Relaxed structures: amorphous Si81Ta19 oxynitride with 30% N

A learned potential made each cell by melting and quenching, and set its density. DFT then relaxed only the atoms.

A cell of the glass (N15O36Si23Ta5), relaxed in r2SCAN:
79
Lattice="10.3016 0 0 0 10.3016 0 0 0 10.3016" pbc="T T T"
Ta 1.849 5.335 0.027
Si 6.312 2.176 0.066
N 7.066 3.73 0.161
O 3.844 10.135 0.249
Si 1.064 1.713 0.294
O 7.007 8.875 0.279
O 1.185 3.284 0.96
O 0.286 5.516 1.164
O 4.864 7.68 1.219
O 9.6 9.596 1.269
Si 3.058 0.014 1.649
N 1.489 0.657 1.581
N 6.425 1.893 1.778
Si 7.446 3.413 1.844
Si 0.043 4.112 1.99
N 2.941 5.875 2.098
O 2.606 8.747 2.061
N 9.024 3.236 2.215
Si 3.663 7.438 2.296
O 3.993 0.884 2.634
O 6.667 4.393 2.905
Ta 0.466 9.783 2.921
Si 5.54 1.212 3.096
O 0.714 4.579 3.508
O 9.091 9.131 3.637
O 5.906 10.056 3.78
Ta 2.902 5.032 3.928
N 4.07 7.788 4.037
O 0.402 0.91 4.134
O 9.402 6.622 4.056
O 6.882 7.694 4.195
O 5.629 2.379 4.261
Si 6.05 3.969 4.332
O 4.699 4.884 4.487
Si 8.471 7.908 4.465
Si 5.571 8.622 4.506
N 1.54 9.033 4.576
Si 0.205 5.641 4.729
O 2.529 3.421 4.905
N 1.837 6.299 4.963
Si 2.633 7.842 5.154
Si 1.181 0.178 5.428
O 7.083 4.325 5.537
O 2.535 0.998 5.811
O 8.6 8.183 6.064
O 5.461 8.866 6.126
N 9.807 5.053 6.172
Si 2.474 2.574 6.305
Si 8.295 4.259 6.615
N 0.075 10.237 6.716
N 3.037 8 6.88
O 8.454 2.687 7.034
N 1.008 2.615 7.147
Si 9.608 8.771 7.175
O 3.716 3.048 7.258
Si 4.509 8.798 7.431
Ta 9.92 1.651 7.723
N 0.287 7.423 7.679
Si 9.92 5.767 7.781
O 4.109 0.004 7.951
N 8.251 5.219 8.094
Si 1.878 7.887 8.205
O 5.646 4.51 8.355
O 8.765 9.233 8.497
Si 4.364 3.545 8.661
O 0.648 5.076 8.848
O 5.13 8.079 8.767
O 1.884 9.367 8.896
Si 3.059 0.177 9.17
Si 6.955 4.968 9.269
O 2.304 1.578 9.492
O 4.921 2.292 9.542
O 2.323 6.951 9.489
O 7.207 1.061 9.615
O 3.277 4.323 9.597
N 9.957 1.329 9.695
O 6.628 6.362 10.025
Si 5.874 7.778 10.216
Ta 8.489 10.06 10.152

A cell of the glass (N16O37Si23Ta6), relaxed in r2SCAN:
82
Lattice="10.4253 0 0 0 10.4253 0 0 0 10.4253" pbc="T T T"
N 1.395 1.994 0.085
Si 9.519 6.487 0.217
Si 10.165 1.648 0.286
O 7.262 2.153 0.33
O 7.8 9.906 0.323
O 4.052 2.551 0.411
O 8.115 5.707 0.409
Si 6.697 0.657 0.548
O 2.861 4.682 0.524
O 9.646 8.043 0.73
Si 1.918 6.012 0.849
O 9.534 3.036 0.958
Ta 7.229 3.96 0.994
N 0.298 5.565 1.035
O 4.16 8.68 1.025
O 9.984 0.309 1.242
Si 8.999 9.415 1.25
Ta 2.644 2.622 1.615
Si 10.169 4.224 1.953
O 2.64 6.762 2.066
O 6.361 0.698 2.176
N 6.048 3.851 2.361
Si 3.652 7.968 2.422
O 2.296 0.981 2.518
O 8.782 4.582 2.712
O 8.344 9.012 2.67
N 1.096 3.675 2.762
O 2.778 8.996 3.341
N 3.425 3.224 3.489
O 4.756 7.398 3.451
Si 6.832 1.113 3.678
O 8.443 1.446 3.85
Si 5.094 3.62 3.767
O 9.659 7.001 3.898
Si 8.381 8.091 3.988
Ta 2.175 0.086 4.218
Si 1.867 3.294 4.228
N 7.198 6.84 4.279
O 0.801 1.823 4.619
N 5.828 2.258 4.579
O 5.22 5.006 4.655
Ta 8.721 5.537 4.661
Si 5.541 6.611 4.664
O 6.257 10.325 4.676
Si 9.487 2.044 4.992
O 3.653 0.657 5.132
O 9.3 3.64 5.106
O 8.614 9.222 5.092
Si 5.249 0.906 5.504
O 1.273 9.63 5.622
O 1.993 3.883 5.74
O 5.098 7.092 6.181
N 9.2 1.126 6.446
N 8.903 6.196 6.403
Si 8.593 9.892 6.575
O 5.327 0.667 7.098
Si 0.943 9.381 7.23
Si 1.749 3.78 7.37
N 9.753 8.986 7.42
N 7.298 9.315 7.488
O 0.314 3.056 7.587
O 1.715 8.016 7.698
Si 10.203 1.535 7.802
Si 5.193 7.047 7.839
Ta 8.524 7.371 7.797
O 1.654 5.315 7.889
N 1.203 0.547 7.954
O 6.753 6.741 8.231
Si 5.891 9.907 8.153
N 2.931 2.894 8.367
O 4.324 5.75 8.46
N 4.754 8.576 8.53
Si 1.191 6.731 8.559
N 9.946 6.651 8.987
Si 2.253 1.328 9.125
O 9.453 1.455 9.249
Ta 4.099 4.151 9.523
O 3.02 0.01 9.717
N 5.605 0.121 9.791
O 5.889 4.241 9.999
O 2.025 6.928 9.953
Si 4.29 9.447 9.982

A cell of the glass (N15O36Si23Ta5), relaxed in r2SCAN:
79
Lattice="10.3016 0 0 0 10.3016 0 0 0 10.3016" pbc="T T T"
O 7.262 1.841 0.15
O 5.745 7.755 0.111
O 9.6 0.516 0.484
Si 5.908 9.34 0.504
Si 0.199 9.456 0.618
O 0.931 6.125 0.709
Si 1.662 4.701 0.799
Si 6.323 6.377 0.809
N 0.552 3.34 0.889
O 1.706 9.763 1.107
Si 8.159 0.901 1.155
O 5.322 5.185 1.292
O 7.316 9.785 1.285
Ta 3.144 0.852 1.535
N 9.704 8.263 1.583
N 4.707 9.864 1.582
O 4.205 2.576 1.658
O 2.827 4.753 1.906
Si 0.316 6.87 2.003
Si 4.332 4.132 2.121
O 6.996 7.117 2.114
Si 0.031 2.579 2.368
N 8.699 1.751 2.533
Si 8.442 7.636 2.629
O 1.325 1.665 2.765
N 9.292 6.142 2.773
O 1.475 7.067 3.072
Si 4.467 9.517 3.27
N 3.306 0.454 3.418
O 3.885 8.017 3.498
N 9.893 3.574 3.687
O 4.739 4.178 3.703
Si 8.997 4.999 3.945
Si 8.388 2.703 3.952
N 7.433 4.163 4.02
O 8.386 8.282 4.14
N 0.379 9.641 4.214
Ta 1.708 0.539 4.547
Ta 2.339 7.688 4.624
O 5.408 9.779 4.59
Si 5.909 4.396 4.818
Si 9.64 8.702 5.12
O 9.237 5.568 5.437
O 5.793 5.906 5.445
O 8.274 2.125 5.484
N 2.904 6.153 5.537
N 2.787 9.419 5.615
O 0.491 7.605 5.713
O 1.229 1.837 5.842
Si 4.466 9.643 5.96
N 5.831 3.215 6.16
O 4.538 0.797 6.73
O 5.023 8.276 6.69
O 9.179 9.051 6.663
Si 7.446 2.796 6.752
Si 5.475 6.711 6.835
N 0.905 4.427 6.914
Si 9.618 5.011 6.904
Si 1.476 2.858 7.027
Si 4.65 2.382 7.123
O 3.152 3.156 7.095
Ta 2.615 5.571 7.239
N 8.197 4.186 7.525
O 6.825 6.698 7.71
O 7.361 1.56 7.815
O 4.445 5.808 7.752
Ta 0.045 7.921 7.764
O 1.77 7.071 7.951
N 9.381 6.305 8.088
O 0.824 2.24 8.384
Si 7.802 5.666 8.459
O 5.147 2.378 8.696
Si 6.409 1.421 9.124
O 0.167 8.873 9.361
O 5.885 10.206 9.418
O 2.176 4.224 9.599
Si 1.412 2.715 9.811
O 7.363 5.671 10.032
O 2.475 1.603 10.182

A cell of the glass (N16O37Si23Ta6), relaxed in r2SCAN:
82
Lattice="10.4253 0 0 0 10.4253 0 0 0 10.4253" pbc="T T T"
Ta 5.145 5.286 0.006
Si 7.132 7.367 0.039
Ta 9.199 3.266 0.212
N 9.7 9.185 0.345
O 5.612 7.614 0.631
Si 1.223 1.941 0.659
Si 4.082 8.165 0.927
O 2.661 2.379 1.272
N 8.249 7.03 1.32
O 0.79 7.06 1.329
O 3.413 6.721 1.467
Si 9.793 8.011 1.496
N 10.211 2.151 1.674
N 8.742 4.246 1.846
N 6.053 5.196 1.778
Si 7.696 5.58 2.153
O 4.036 9.184 2.189
Si 1.981 6.511 2.272
O 1.77 4.935 2.56
Si 3.403 2.557 2.676
O 4.234 3.922 2.776
O 4.347 1.278 2.946
Si 9.494 3.121 2.944
N 9.972 8.317 3.19
O 2.264 2.675 3.826
Ta 5.588 4.809 3.819
O 7.402 5.439 3.804
O 8.278 2.592 3.919
N 2.148 7.238 3.855
Ta 3.733 10.158 3.882
Si 1.585 4.134 3.972
O 1.906 9.868 3.987
O 0.006 3.84 4.084
Si 0.972 8.464 4.115
O 7.119 8.041 4.516
N 9.108 0.185 4.61
N 4.748 6.336 4.777
Ta 8.896 8.841 4.928
O 4.693 8.947 4.92
Si 8.129 1.404 5.004
O 5.477 3.393 5.118
O 6.566 1.076 5.203
O 2.324 4.956 5.173
Si 3.01 6.454 5.156
Si 5.724 7.739 5.273
N 3.867 1.061 5.597
O 0.28 8.413 5.584
Si 5.326 1.913 5.856
O 1.156 1.249 6.423
O 8.609 1.846 6.717
O 2.857 7.157 6.651
O 8.285 9.064 6.797
Si 2.737 1.141 6.864
O 6.013 7.725 6.885
Si 10.307 1.649 7.349
O 0.164 3.254 7.538
O 7.479 4.119 7.505
O 8.304 6.591 7.538
N 5.825 2.032 7.56
Si 7.462 7.992 7.626
O 3.215 2.423 7.836
Si 7.429 2.542 7.867
O 2.855 10.289 7.873
O 10.079 0.531 8.491
Si 8 5.317 8.468
O 1.369 5.621 8.505
Ta 2.401 7.261 8.526
Si 4.57 2.245 8.757
Si 0.459 4.301 8.781
O 1.005 8.537 8.75
O 7.313 8.374 9.207
O 7.959 2.34 9.388
N 9.343 4.796 9.351
O 3.79 6.148 9.363
Si 3.043 10.321 9.522
N 6.788 5.814 9.609
Si 0.262 9.812 9.635
O 4.291 0.965 9.73
O 4.926 3.541 9.714
N 3.376 8.68 9.899
N 0.711 3.227 10.068
N 1.567 0.434 10.27

A cell of the glass (N15O36Si23Ta5), relaxed in r2SCAN:
79
Lattice="10.3016 0 0 0 10.3016 0 0 0 10.3016" pbc="T T T"
O 5.701 2.688 0.287
N 3.52 9.793 0.388
Si 4.939 4.049 0.877
O 5.59 5.463 1.28
O 1.16 9.995 1.33
N 5.184 8.25 1.365
O 8.852 4.841 1.482
O 7.747 9.148 1.477
Si 4.351 9.677 1.868
O 4.241 3.425 2.208
Si 5.511 6.797 2.245
O 5.024 0.812 2.311
N 7.237 6.825 2.826
Si 1.607 9.395 2.822
Si 8.205 5.374 2.905
Si 7.694 8.498 2.984
O 3.247 9.5 3.04
Si 4.474 2.104 3.15
O 4.26 6.662 3.266
N 1.476 7.79 3.322
O 7.306 4.121 3.415
O 9.144 8.775 3.651
O 3.02 1.854 3.785
O 9.483 5.39 3.942
N 0.919 0.177 4.012
O 6.624 9.235 3.977
O 5.525 2.499 4.334
Ta 2.8 7.242 4.479
Si 6.419 3.771 4.724
Si 9.799 9.852 4.688
Si 1.842 1.417 4.788
O 0.916 2.762 5.01
O 8.687 0.716 5.072
Ta 0.448 4.598 5.137
O 5.605 5.081 5.139
N 1.949 5.598 5.076
Si 5.855 9.166 5.431
O 4.559 10.173 5.389
N 5.13 7.695 5.702
O 7.374 3.527 6.066
O 2.417 0.895 6.235
N 2.299 8.499 6.159
Si 5.635 6.249 6.283
N 9.832 9.33 6.378
Si 3.359 9.827 6.462
Si 8.491 0.167 6.611
N 6.834 9.958 6.775
N 9.98 4.822 7.01
N 7.272 6.284 7.02
Si 0.901 8.623 7.17
O 4.646 5.585 7.405
Ta 8.126 4.566 7.469
O 8.87 1.332 7.704
O 0.51 7.197 7.874
Si 5.728 0.192 8.012
O 2.172 5.065 7.994
N 4.243 9.643 7.966
O 5.475 1.819 8.148
Si 0.694 5.633 8.195
O 1.33 9.541 8.522
Si 3.614 5.45 8.625
Si 7.42 7.008 8.646
O 5.928 7.324 9.094
Si 9.294 1.689 9.235
O 8.255 8.33 9.219
N 7.975 5.547 9.255
Si 4.589 2.524 9.354
O 8.769 3.269 9.387
O 3.355 6.893 9.398
O 3.184 1.729 9.492
O 6.236 9.943 9.542
N 4.147 4.2 9.636
O 0.526 1.702 9.657
O 0.25 5.227 9.726
Ta 4.465 8.407 9.651
Ta 1.912 0.327 9.944
O 8.544 0.6 10.143
Si 9.077 4.745 10.211
Si 7.707 9.529 10.223

A cell of the glass (N15O34Si22Ta5), relaxed in r2SCAN:
76
Lattice="10.1688 0 0 0 10.1688 0 0 0 10.1688" pbc="T T T"
Si 7.751 0.897 0.022
O 8.35 6.524 0.01
O 1.456 3.21 0.123
N 0.509 8.487 0.138
O 8.131 9.487 0.139
Si 4.765 1.007 0.162
N 3.337 5.212 0.484
N 9.103 1.797 0.662
Si 2.996 3.457 0.748
O 6.306 1.205 0.754
O 0.699 5.908 0.93
Ta 9.061 8.013 0.952
O 8.026 4.181 1.147
O 3.863 0.156 1.246
Si 2.309 6.239 1.378
O 2.759 7.8 1.45
Ta 2.131 9.608 1.389
Si 8.86 2.997 1.866
N 3.205 3.052 2.299
O 0.155 3.565 2.285
Si 0.398 5.137 2.358
O 7.316 8.411 2.381
N 10.047 8.143 2.817
N 1.913 5.691 2.955
N 1.591 0.196 3.136
O 9.262 5.73 3.159
O 8.276 2.59 3.293
O 8.869 0.174 3.669
Si 0.144 9.58 3.652
Si 3.501 3.236 3.859
Si 9.643 7.003 4.105
Ta 7.094 8.951 4.055
O 6.679 0.814 4.167
O 3.725 1.614 4.442
O 4.982 3.639 4.478
O 5.439 8.186 4.511
Si 2.501 0.555 4.623
Si 8.197 1.575 4.568
Si 2.084 5.723 4.632
O 8.336 7.701 4.839
N 2.344 4.025 4.976
O 0.65 6.44 5.11
O 3.301 6.686 5.133
O 3.178 9.342 5.078
O 0.425 9.26 5.22
Ta 5.698 2.148 5.446
Si 4.091 8.066 5.436
N 7.407 2.888 5.732
N 1.546 1.347 5.816
N 9.018 1.191 6.052
Si 1.637 3.062 6.213
Si 0.247 0.309 6.314
O 6.15 0.186 6.38
O 0.114 3.692 6.445
O 4.516 8.154 6.981
Ta 8.763 2.913 7.247
N 5.075 2.228 7.311
O 2.495 3.129 7.585
O 0.302 9.66 7.71
Si 5.921 0.792 7.825
Si 3.992 3.164 8.224
O 4.377 4.756 8.242
O 10.042 2.048 8.424
Si 4.205 8.58 8.507
O 7.367 1.277 8.585
O 8.118 4.217 8.614
O 2.601 8.77 8.656
Si 1.153 9.395 9.03
N 4.989 10.074 8.961
O 4.621 7.276 9.368
Si 4.602 5.664 9.581
N 4.036 2.511 9.835
Si 0.477 1.973 9.93
Si 7.666 5.03 9.984
N 1.458 0.58 10.055
O 6.083 5.263 10.079
